Relaxed crystal structures

CsCuO2 (C2/c), no spin, relaxed in r2SCAN+U:
{"group": "C2/c", "cell": {"a": 6.891, "b": 9.963, "c": 5.301, "beta": 105.11}, "sites": [["Cs", "4e", 0, 0.3404, 0.25], ["Cu", "4a", 0, 0, 0], ["O", "8f", 0.1817, 0.031, 0.3117]]}

Cs3NiO2(O2) (P1), relaxed in r2SCAN+U:
{"group": "P1", "cell": {"a": 5.574, "b": 8.562, "c": 8.669, "alpha": 114.38, "beta": 90.15, "gamma": 90.21}, "sites": [["Cs", "1a", 0, 0, 0], ["Cs", "1a", 0.0022, 0.3796, 0.6712], ["Cs", "1a", 0.0088, 0.626, 0.2263], ["Cs", "1a", 0.5021, 0.0175, 0.2877], ["Cs", "1a", 0.504, 0.5984, 0.5591], ["Cs", "1a", 0.5074, 0.3442, 0.0303], ["Ni", "1a", 0.0116, 0.9875, 0.6246], ["Ni", "1a", 0.512, 0.995, 0.6347], ["O", "1a", 0.1365, 0.3183, 0.3061], ["O", "1a", 0.2487, 0.1154, 0.7576], ["O", "1a", 0.2654, 0.8612, 0.4924], ["O", "1a", 0.3824, 0.6809, 0.9603], ["O", "1a", 0.6284, 0.6829, 0.9621], ["O", "1a", 0.763, 0.8672, 0.4996], ["O", "1a", 0.7697, 0.1227, 0.7653], ["O", "1a", 0.8741, 0.3195, 0.3063]]}

Cs3NiO2(O2)2 (P1), relaxed in r2SCAN+U:
{"group": "P1", "cell": {"a": 10.092, "b": 9.735, "c": 5.251, "alpha": 105.23, "beta": 88.96, "gamma": 112.03}, "sites": [["Cs", "1a", 0.422, 0.211, 0.26], ["Cs", "1a", 0.623, 0.9017, 0.5973], ["Cs", "1a", 0.2764, 0.4687, 0.8131], ["Cs", "1a", 0.7664, 0.6483, -0.0361], ["Cs", "1a", 0.8583, 0.2986, 0.1715], ["Cs", "1a", 0.1848, 0.8115, 0.4295], ["Ni", "1a", 0.023, 0.0561, 0.2481], ["Ni", "1a", 0.0218, 0.0575, 0.7494], ["O", "1a", 0.1253, 0.1855, 0.0677], ["O", "1a", 0.1544, 0.1354, 0.543], ["O", "1a", 0.8904, 0.9768, 0.955], ["O", "1a", 0.9187, 0.9293, 0.4303], ["O", "1a", 0.5997, 0.2672, 0.8104], ["O", "1a", 0.6915, 0.2501, 0.632], ["O", "1a", 0.0161, 0.5532, 0.6889], ["O", "1a", 0.0241, 0.5601, -0.0558], ["O", "1a", 0.5703, 0.5606, 0.4783], ["O", "1a", 0.4715, 0.5534, 0.3059], ["O", "1a", 0.4526, 0.8707, 0.1046], ["O", "1a", 0.3513, 0.8537, -0.0733]]}

Cs3NiO2(O2)2 (C2/m), relaxed in r2SCAN+U:
{"group": "C2/m", "cell": {"a": 37.028, "b": 5.034, "c": 5.333, "beta": 90.53}, "sites": [["Cs", "4i", 0.0579, 0, 0.2365], ["Cs", "4i", 0.2135, 0, 0.2482], ["Cs", "4i", 0.3763, 0, 0.2582], ["Ni", "4i", 0.4994, 0, 0.2504], ["O", "4i", 0.1355, 0, 0.1179], ["O", "4i", 0.1354, 0, 0.3678], ["O", "4i", 0.2949, 0, 0.1278], ["O", "4i", 0.2949, 0, 0.3777], ["O", "4i", 0.4668, 0, 0.0064], ["O", "4i", 0.467, 0, 0.5087]]}
